Relaxed point defects in Hf2B3 (Cmcm)

Each is one defect in a periodic cell, named by the atoms that it adds and removes. Nearby atoms may have rearranged, and its site needn't be the most stable one. Unless it was free, the lattice is the bulk crystal's, which may come from another functional.

One interstitial F atom (B54FHf36), relaxed in LDA with the lattice free:
91
Lattice="0 0 -9.4016 5.1412 9.9977 0 20.5648 19.9953 0" pbc="T T T"
B 1.662 3.123 -8.624
F 3.43 5.112 -8.624
Hf 5.253 6.014 -8.624
B 6.88 7.772 -8.624
B 6.864 9.563 -8.624
Hf 8.571 11.356 -8.624
B 10.339 13.121 -8.624
Hf 13.712 15.966 -8.624
B 15.403 17.77 -8.624
B 15.419 19.561 -8.624
B 18.853 19.564 -8.624
Hf 17.144 21.35 -8.624
Hf 20.563 21.35 -8.624
B 18.853 23.199 -8.624
Hf 22.171 26.01 -8.624
B 23.994 27.768 -8.624
B 1.703 2.249 -7.051
Hf 5.149 8.669 -7.053
B 10.297 12.247 -7.051
Hf 11.992 14.052 -7.063
Hf 17.134 18.666 -7.053
B 18.853 20.464 -7.052
B 18.853 22.277 -7.057
Hf 20.574 24.049 -7.063
Hf 3.43 3.974 -6.972
B 6.873 6.832 -7.046
Hf 8.571 8.664 -7.049
B 6.855 10.451 -7.049
B 10.287 10.451 -7.049
B 15.41 16.829 -7.046
B 23.994 26.921 -7.006
B 1.708 3.186 -5.478
Hf 5.13 5.968 -5.503
B 6.856 7.742 -5.485
B 6.854 9.553 -5.486
Hf 8.571 11.344 -5.484
B 10.293 13.184 -5.478
Hf 13.712 15.956 -5.487
B 15.427 17.74 -5.485
B 15.429 19.551 -5.486
B 18.853 19.571 -5.48
Hf 17.144 21.361 -5.488
Hf 20.563 21.361 -5.488
B 18.853 23.209 -5.486
Hf 22.294 25.964 -5.503
B 23.994 27.772 -5.474
B 1.71 2.264 -3.923
Hf 3.43 4.043 -3.923
B 6.856 6.81 -3.923
Hf 8.571 8.649 -3.923
Hf 5.146 8.661 -3.923
B 6.852 10.454 -3.923
B 10.289 10.454 -3.923
B 10.291 12.262 -3.923
Hf 11.992 14.059 -3.923
B 15.426 16.808 -3.923
Hf 17.137 18.659 -3.923
B 18.853 20.47 -3.923
B 18.853 22.281 -3.923
Hf 20.573 24.056 -3.923
B 23.994 26.817 -3.923
B 1.708 3.186 -2.368
B 6.856 7.742 -2.36
B 6.854 9.553 -2.36
Hf 8.571 11.344 -2.362
B 10.293 13.184 -2.368
Hf 13.712 15.956 -2.359
B 15.427 17.74 -2.36
B 15.429 19.551 -2.36
B 18.853 19.571 -2.366
Hf 17.144 21.361 -2.358
Hf 20.563 21.361 -2.358
B 18.853 23.209 -2.36
B 23.994 27.772 -2.372
Hf 5.13 5.968 -2.343
Hf 22.294 25.964 -2.343
Hf 3.43 3.974 -0.874
B 1.703 2.249 -0.795
B 6.873 6.832 -0.8
Hf 5.149 8.669 -0.792
Hf 8.571 8.664 -0.796
B 6.855 10.451 -0.796
B 10.287 10.451 -0.796
B 10.297 12.247 -0.795
Hf 11.992 14.052 -0.782
B 15.41 16.829 -0.8
Hf 17.134 18.666 -0.792
B 18.853 20.464 -0.794
B 18.853 22.277 -0.789
Hf 20.574 24.049 -0.782
B 23.994 26.921 -0.84
